Relaxed crystal structures

Sm2Pt2O7 (Fd-3m), relaxed in r2SCAN:
{"group": "Fd-3m", "origin": 2, "cell": {"a": 10.338}, "sites": [["Sm", "16c", 0, 0, 0], ["Pt", "16d", 0.5, 0.5, 0.5], ["O", "8a", 0.125, 0.125, 0.125], ["O", "48f", 0.4139, 0.125, 0.125]]}

Al2Ge2O7 (C2/c), relaxed in r2SCAN:
{"group": "C2/c", "cell": {"a": 7.17, "b": 7.743, "c": 9.725, "beta": 110.46}, "sites": [["Al", "8f", 0.1703, 0.0771, 0.4788], ["Ge", "8f", 0.2406, 0.2518, 0.7945], ["O", "4e", 0, 0.6647, 0.25], ["O", "8f", 0.1005, 0.0828, 0.1025], ["O", "8f", 0.2109, 0.2724, 0.3717], ["O", "8f", 0.2132, 0.4318, 0.1013]]}

Ga2Si2O7 (P21/c), relaxed in r2SCAN:
{"group": "P2_1/c", "cell": {"a": 4.738, "b": 9.422, "c": 5.53, "beta": 102.25}, "sites": [["Ga", "4e", 0.349, 0.1819, 0.6459], ["Si", "4e", 0.1519, 0.6015, 0.3321], ["O", "2a", 0, 0, 0], ["O", "4e", 0.1028, 0.2091, 0.3099], ["O", "4e", 0.2993, 0.5091, 0.1502], ["O", "4e", 0.4038, 0.7017, 0.5024]]}

Ga2Si2O7 (C2/c), relaxed in r2SCAN:
{"group": "C2/c", "cell": {"a": 6.947, "b": 7.931, "c": 9.558, "beta": 112.62}, "sites": [["Ga", "8f", 0.1855, 0.0697, 0.479], ["Si", "8f", 0.2421, 0.2499, 0.796], ["O", "4e", 0, 0.6977, 0.25], ["O", "8f", 0.113, 0.0912, 0.1098], ["O", "8f", 0.2173, 0.2682, 0.3624], ["O", "8f", 0.1941, 0.4169, 0.1031]]}

Pd2P2O7 (C2/c), relaxed in r2SCAN:
{"group": "C2/c", "cell": {"a": 13.181, "b": 5.329, "c": 8.002, "beta": 97.77}, "sites": [["Pd", "4a", 0, 0, 0], ["Pd", "4c", 0.25, 0.25, 0], ["P", "8f", 0.1094, 0.3756, 0.2686], ["O", "4e", 0, 0.513, 0.25], ["O", "8f", 0.1114, 0.2511, 0.0915], ["O", "8f", 0.113, 0.1896, 0.4114], ["O", "8f", 0.1903, 0.4248, 0.7879]]}

Ag2S2O7 (P-1), relaxed in r2SCAN:
{"group": "P-1", "cell": {"a": 6.791, "b": 6.808, "c": 6.931, "alpha": 87.24, "beta": 63.16, "gamma": 85.36}, "sites": [["Ag", "2i", 0.1993, 0.3797, 0.2917], ["Ag", "2i", 0.2044, 0.8689, 0.9333], ["S", "2i", 0.2905, 0.3755, 0.7777], ["S", "2i", 0.3006, 0.8761, 0.3795], ["O", "2i", 0.142, 0.9014, 0.6032], ["O", "2i", 0.1618, 0.4387, 0.6649], ["O", "2i", 0.1819, 0.2387, 0.9586], ["O", "2i", 0.2374, 0.7487, 0.2576], ["O", "2i", 0.3847, 0.5316, 0.8372], ["O", "2i", 0.3937, 0.0553, 0.2637], ["O", "2i", 0.4941, 0.2479, 0.5907]]}

Ga2Ge2O7 (C2/c), relaxed in r2SCAN:
{"group": "C2/c", "cell": {"a": 7.229, "b": 8.006, "c": 9.87, "beta": 111.47}, "sites": [["Ga", "8f", 0.1785, 0.0727, 0.4792], ["Ge", "8f", 0.2438, 0.2484, 0.796], ["O", "4e", 0, 0.68, 0.25], ["O", "8f", 0.1054, 0.0819, 0.109], ["O", "8f", 0.2079, 0.2718, 0.3673], ["O", "8f", 0.1919, 0.426, 0.0952]]}
